Relaxed crystal structures

BaNi2O2 (I41/amd), relaxed in r2SCAN:
{"group": "I4_1/amd", "origin": 2, "cell": {"a": 5.697, "c": 9.904}, "sites": [["Ba", "4a", 0, 0.75, 0.125], ["Ni", "8d", 0, 0, 0.5], ["O", "8e", 0, 0.25, 0.6107]]}

BaMnO2 (Pna21), relaxed in r2SCAN:
{"group": "Pna2_1", "cell": {"a": 6.601, "b": 7.196, "c": 5.911}, "sites": [["Ba", "4a", 0.3601, 0.1268, 0.47], ["Mn", "4a", 0.0807, 0.142, -0.0282], ["O", "4a", 0.0165, 0.0738, 0.2904], ["O", "4a", 0.3855, 0.1427, 0.9256]]}

BaCu2O3 (I41/amd), relaxed in r2SCAN:
{"group": "I4_1/amd", "origin": 2, "cell": {"a": 5.73, "c": 10.496}, "sites": [["Ba", "4a", 0, 0.75, 0.125], ["Cu", "8d", 0, 0, 0.5], ["O", "8e", 0, 0.25, 0.6227], ["O", "4b", 0, 0.25, 0.375]]}

BaFe2O3 (I41/amd), relaxed in r2SCAN:
{"group": "I4_1/amd", "origin": 2, "cell": {"a": 5.864, "c": 10.693}, "sites": [["Ba", "4a", 0, 0.75, 0.125], ["Fe", "8d", 0, 0, 0.5], ["O", "8e", 0, 0.25, 0.6217], ["O", "4b", 0, 0.25, 0.375]]}

BaMn2O3 (Fdd2), relaxed in r2SCAN:
{"group": "Fdd2", "cell": {"a": 9.289, "b": 9.987, "c": 7.94}, "sites": [["Ba", "8a", 0, 0.5, 0.078], ["Mn", "16b", 0.0823, 0.1117, 0.158], ["O", "16b", -0.0661, 0.2421, 0.0819], ["O", "8a", 0, 0, -0.0679]]}

Ba2Ni2O5 (I41/amd), relaxed in r2SCAN:
{"group": "I4_1/amd", "origin": 2, "cell": {"a": 5.573, "c": 17.701}, "sites": [["Ba", "8e", 0, 0.25, 0.091], ["Ni", "8e", 0, 0.25, 0.4868], ["O", "16f", 0.2802, 0, 0], ["O", "4b", 0, 0.25, 0.375]]}

Ba2Co2O5 (I41/amd), relaxed in r2SCAN:
{"group": "I4_1/amd", "origin": 2, "cell": {"a": 5.606, "c": 17.787}, "sites": [["Ba", "8e", 0, 0.25, 0.0896], ["Co", "8e", 0, 0.25, 0.4837], ["O", "16f", 0.2808, 0, 0], ["O", "4b", 0, 0.25, 0.375]]}

BaCo2O4 (I41/a), relaxed in r2SCAN:
{"group": "I4_1/a", "origin": 2, "cell": {"a": 6.251, "c": 9.555}, "sites": [["Ba", "4b", 0, 0.25, 0.625], ["Co", "8c", 0, 0, 0], ["O", "16f", 0.1493, 0.4914, 0.1671]]}

BaMn2O4 (I41/a), relaxed in r2SCANh:
{"group": "I4_1/a", "origin": 2, "cell": {"a": 6.266, "c": 9.795}, "sites": [["Ba", "4b", 0, 0.25, 0.625], ["Mn", "8c", 0, 0, 0], ["O", "16f", 0.1307, 0.4984, 0.1736]]}

Ba2Co2O5 (P21), relaxed in r2SCANh:
{"group": "P2_1", "cell": {"a": 5.882, "b": 5.72, "c": 8.151, "beta": 92.36}, "sites": [["Ba", "2a", 0.2231, 0, 0.2638], ["Ba", "2a", 0.2421, 0.0064, 0.7448], ["Co", "2a", 0.2105, 0.4979, 0.0163], ["Co", "2a", 0.2957, 0.4842, 0.4751], ["O", "2a", 0.0227, 0.7655, 0.9903], ["O", "2a", 0.0573, 0.3102, 0.5137], ["O", "2a", 0.287, 0.5026, 0.2349], ["O", "2a", 0.362, 0.4627, 0.8385], ["O", "2a", 0.4607, 0.7473, 0.5162]]}

Ba2Mn2O5 (I41/amd), relaxed in r2SCAN:
{"group": "I4_1/amd", "origin": 2, "cell": {"a": 5.68, "c": 18.141}, "sites": [["Ba", "8e", 0, 0.25, 0.1617], ["Mn", "8e", 0, 0.25, 0.765], ["O", "4a", 0, 0.75, 0.125], ["O", "16f", 0.2233, 0, 0]]}

BaCo2O3 (Fdd2), relaxed in r2SCANh:
{"group": "Fdd2", "cell": {"a": 7.685, "b": 9.123, "c": 9.992}, "sites": [["Ba", "8a", 0, 0, 0], ["Co", "16b", 0.1038, 0.1163, 0.6041], ["O", "8a", 0, 0, 0.2617], ["O", "16b", 0.1008, 0.1615, 0.7966]]}

BaCo2O3 (Fdd2), relaxed in r2SCANh:
{"group": "Fdd2", "cell": {"a": 8.883, "b": 10.143, "c": 7.69}, "sites": [["Ba", "8a", 0, 0.5, 0.065], ["Co", "16b", 0.0852, 0.1193, 0.1432], ["O", "16b", -0.0648, 0.2432, 0.0574], ["O", "8a", 0, 0, -0.0589]]}

BaCu2O3 (Fdd2), relaxed in r2SCAN:
{"group": "Fdd2", "cell": {"a": 8.812, "b": 9.023, "c": 9.309}, "sites": [["Ba", "8a", 0, 0, 0], ["Cu", "16b", 0.1383, 0.1016, 0.6246], ["O", "8a", 0, 0, 0.2814], ["O", "16b", 0.0433, 0.1882, 0.7778]]}

BaCrO3 (P4/mbm), relaxed in r2SCAN:
{"group": "P4/mbm", "cell": {"a": 5.581, "c": 3.872}, "sites": [["Ba", "2b", 0, 0, 0.5], ["Cr", "2d", 0, 0.5, 0], ["O", "2c", 0, 0.5, 0.5], ["O", "4g", 0.2409, 0.7409, 0]]}

BaFe2O3 (I41/amd), relaxed in HSE06:
{"group": "I4_1/amd", "origin": 2, "cell": {"a": 5.914, "c": 10.643}, "sites": [["Ba", "4a", 0, 0.75, 0.125], ["Fe", "8d", 0, 0, 0.5], ["O", "8e", 0, 0.25, 0.6243], ["O", "4b", 0, 0.25, 0.375]]}
